Relaxed surfaces of Ti3NbC4 (Cmmm)

Miller indices refer to the conventional cell with roughly a = 6.2 Å, b = 8.7 Å, c = 3.1 Å. A slab's termination, or an adsorbate's site, needn't be the most stable one. Unless it was free, the lattice is the bulk crystal's, which may come from another functional.

A (201) slab (16 C, 4 Nb and 12 Ti atoms), relaxed in RPBE:
32
Lattice="6.2187 0 0 0.0098 6.2187 0 0 0 21.4116" pbc="T T F"
C 1.567 1.565 7.359
C 4.661 1.565 7.377
C 1.572 4.659 7.377
C 4.666 4.658 7.351
Nb 0.01 0.01 7.507
Ti 3.107 0.008 7.504
Ti 0.013 3.107 7.504
Ti 3.111 3.106 7.502
C 0.015 0.015 9.592
C 3.1 0.012 9.598
Ti 1.563 1.56 9.638
Ti 4.664 1.559 9.628
C 0.017 3.099 9.598
C 3.102 3.097 9.578
Ti 1.567 4.661 9.628
Nb 4.667 4.66 9.627
C 1.544 1.542 11.82
C 4.678 1.544 11.813
Nb 3.12 3.115 11.785
Ti 6.221 3.114 11.784
C 1.551 4.676 11.813
C 4.685 4.678 11.833
Ti 3.123 6.216 11.784
Ti 6.224 6.215 11.774
Nb 1.549 1.547 13.904
Ti 4.671 1.548 13.908
Ti 1.556 4.668 13.908
Ti 4.677 4.669 13.909
C 6.215 3.116 14.034
C 3.126 6.21 14.034
C 3.122 3.117 14.06
C 6.22 6.21 14.053

A (201) slab with O added as an adsorbate (16 C, 4 Nb, 1 O and 12 Ti atoms), relaxed in RPBE with the first 16 atoms held:
33
Lattice="6.2187 0 0 0.0098 6.2187 0 0 0 21.4116" pbc="T T F"
C 1.567 1.565 6.109
C 4.661 1.565 6.127
C 1.572 4.659 6.127
C 4.666 4.658 6.101
Nb 0.01 0.01 6.257
Ti 3.107 0.008 6.254
Ti 0.013 3.107 6.254
Ti 3.111 3.106 6.252
C 0.015 0.015 8.342
C 3.1 0.012 8.348
C 0.017 3.099 8.348
C 3.102 3.097 8.328
Ti 1.563 1.56 8.388
Ti 4.664 1.559 8.378
Ti 1.567 4.661 8.378
Nb 4.667 4.66 8.377
Nb 3.118 3.127 10.53
Ti 6.221 3.114 10.53
Ti 0.011 6.202 10.501
Ti 3.126 6.209 10.542
C 1.543 1.535 10.552
C 4.679 1.544 10.553
C 1.544 4.663 10.561
C 4.694 4.668 10.583
Nb 1.526 1.486 12.621
Ti 4.694 1.493 12.625
C 3.125 0.052 12.705
Ti 1.538 4.647 12.696
Ti 4.699 4.669 12.695
C 6.217 3.108 12.787
C 6.22 6.176 12.801
C 3.116 3.036 12.979
O 3.128 3.982 13.962

A (201) slab with O added as an adsorbate (16 C, 4 Nb, 1 O and 12 Ti atoms), relaxed in RPBE with the first 16 atoms held:
33
Lattice="6.2187 0 0 0.0098 6.2187 0 0 0 21.4116" pbc="T T F"
C 1.567 1.565 6.109
C 4.661 1.565 6.127
C 1.572 4.659 6.127
C 4.666 4.658 6.101
Nb 0.01 0.01 6.257
Ti 3.107 0.008 6.254
Ti 0.013 3.107 6.254
Ti 3.111 3.106 6.252
C 0.015 0.015 8.342
C 3.1 0.012 8.348
C 0.017 3.099 8.348
C 3.102 3.097 8.328
Ti 1.563 1.56 8.388
Ti 4.664 1.559 8.378
Ti 1.567 4.661 8.378
Nb 4.667 4.66 8.377
Ti 3.111 0.001 10.528
Ti 0.009 3.108 10.542
Nb 3.106 3.121 10.542
Ti 0.018 6.211 10.497
C 1.552 1.534 10.57
C 4.681 1.543 10.554
C 1.564 4.682 10.558
C 4.692 4.679 10.571
Ti 4.726 1.526 12.62
Ti 4.747 4.698 12.619
Nb 1.546 1.519 12.689
C 6.179 3.106 12.715
Ti 1.576 4.682 12.69
C 0.054 6.212 12.791
C 3.14 6.215 12.79
C 3.223 3.141 12.927
O 2.35 3.149 13.986
